Relaxed surfaces of NpOS (P4/nmm)

Miller indices refer to the conventional cell with roughly a = 3.8 Å, c = 6.7 Å. A slab's termination, or an adsorbate's site, needn't be the most stable one. Unless it was free, the lattice is the bulk crystal's, which may come from another functional.

A (001) slab (4 Np, 4 O and 4 S atoms, net moment 12 μB), relaxed in r2SCAN:
12
Lattice="3.8127 0 0 0 3.8296 0 0 0 26.9349" pbc="T T F"
S 2.86 2.872 7.628
Np 0.953 0.957 8.778
O 2.86 0.957 10.124
O 0.953 2.872 10.104
Np 2.86 2.872 11.425
S 0.953 0.957 12.561
S 2.86 2.872 14.373
Np 0.953 0.957 15.51
O 2.86 0.957 16.831
O 0.953 2.872 16.811
Np 2.86 2.872 18.157
S 0.953 0.957 19.307

A (100) slab (8 Np, 8 O and 8 S atoms, net moment 24 μB), relaxed in r2SCAN:
24
Lattice="3.8296 0 0 0 6.7228 0 0 0 28.6444" pbc="T T F"
O 2.872 5.61 7.066
S 0.957 2.244 7.672
Np 0.957 5.029 7.791
O 0.957 6.626 9.448
Np 2.872 1.324 9.494
S 2.872 4.181 9.685
O 2.872 6.718 11.415
S 0.957 2.42 11.461
Np 0.957 5.403 11.489
Np 2.872 1.32 13.345
O 0.957 0.007 13.369
S 2.872 4.271 13.371
S 0.957 2.452 15.273
Np 0.957 5.403 15.299
O 2.872 6.716 15.276
O 0.957 0.005 17.23
Np 2.872 1.32 17.156
S 2.872 4.303 17.183
S 0.957 2.542 18.959
Np 0.957 5.399 19.15
O 2.872 0.097 19.197
Np 2.872 1.694 20.853
S 2.872 4.479 20.972
O 0.957 1.113 21.579

A (111) slab (10 Np, 10 O and 10 S atoms, net moment 30 μB), relaxed in r2SCAN:
30
Lattice="5.4039 0 0 2.69 7.2455 0 0 0 26.8496" pbc="T T F"
S 2.725 1.789 7.87
Np 5.437 0.808 8.012
O 3.977 6.353 8.45
O 6.872 6.355 8.452
S 5.429 3.503 8.81
Np 2.723 4.56 9.157
Np 5.424 6.921 10.092
S 5.435 0.816 10.671
O 4.047 5.239 10.91
O 6.807 5.238 10.909
S 2.729 2.443 11.218
Np 5.428 3.527 11.667
Np 2.724 5.956 12.691
S 5.424 6.982 13.049
O 4.058 4.223 13.425
O 6.797 4.223 13.425
S 5.431 1.463 13.801
Np 2.728 2.489 14.159
Np 5.428 4.919 15.182
S 2.722 6.002 15.632
O 1.405 3.207 15.94
O 4.049 3.208 15.94
S 2.73 0.384 16.179
Np 5.432 1.525 16.757
Np 2.728 3.886 17.693
S 5.426 4.942 18.039
O 1.475 2.093 18.399
O 3.984 2.09 18.398
Np 2.728 0.392 18.837
S 2.726 6.657 18.979

A (201) slab (12 Np, 12 O and 12 S atoms, net moment 36 μB), relaxed in r2SCAN with the first 14 atoms held:
36
Lattice="3.8296 0 0 0 13.9757 0 0 0 26.2938" pbc="T T F"
O 0.957 5.669 11.308
O 2.872 12.694 11.318
Np 0.957 13.947 11.673
S 2.872 8.051 11.983
S 0.957 2.805 12.477
Np 2.872 10.884 12.786
O 0.957 12.137 13.142
O 2.872 5.186 13.152
Np 0.957 6.439 13.507
S 2.872 0.543 13.817
S 0.957 9.273 14.311
Np 2.872 3.376 14.62
O 0.957 4.629 14.976
O 2.872 11.654 14.986
O 2.872 0.968 7.204
Np 0.957 1.23 8.11
S 2.872 9.156 8.322
S 0.957 3.85 8.783
O 0.957 12.902 8.988
Np 2.872 11.706 9.262
O 2.872 6.366 9.538
Np 0.957 7.518 9.796
S 2.872 1.445 10.169
S 0.957 10.293 10.683
Np 2.872 4.478 10.752
Np 0.957 12.845 15.542
S 2.872 7.03 15.611
S 0.957 1.902 16.125
Np 2.872 9.805 16.497
O 0.957 10.957 16.756
Np 0.957 5.617 17.032
O 2.872 4.422 17.306
S 2.872 13.473 17.511
S 0.957 8.167 17.971
Np 2.872 2.118 18.184
O 0.957 2.38 19.09
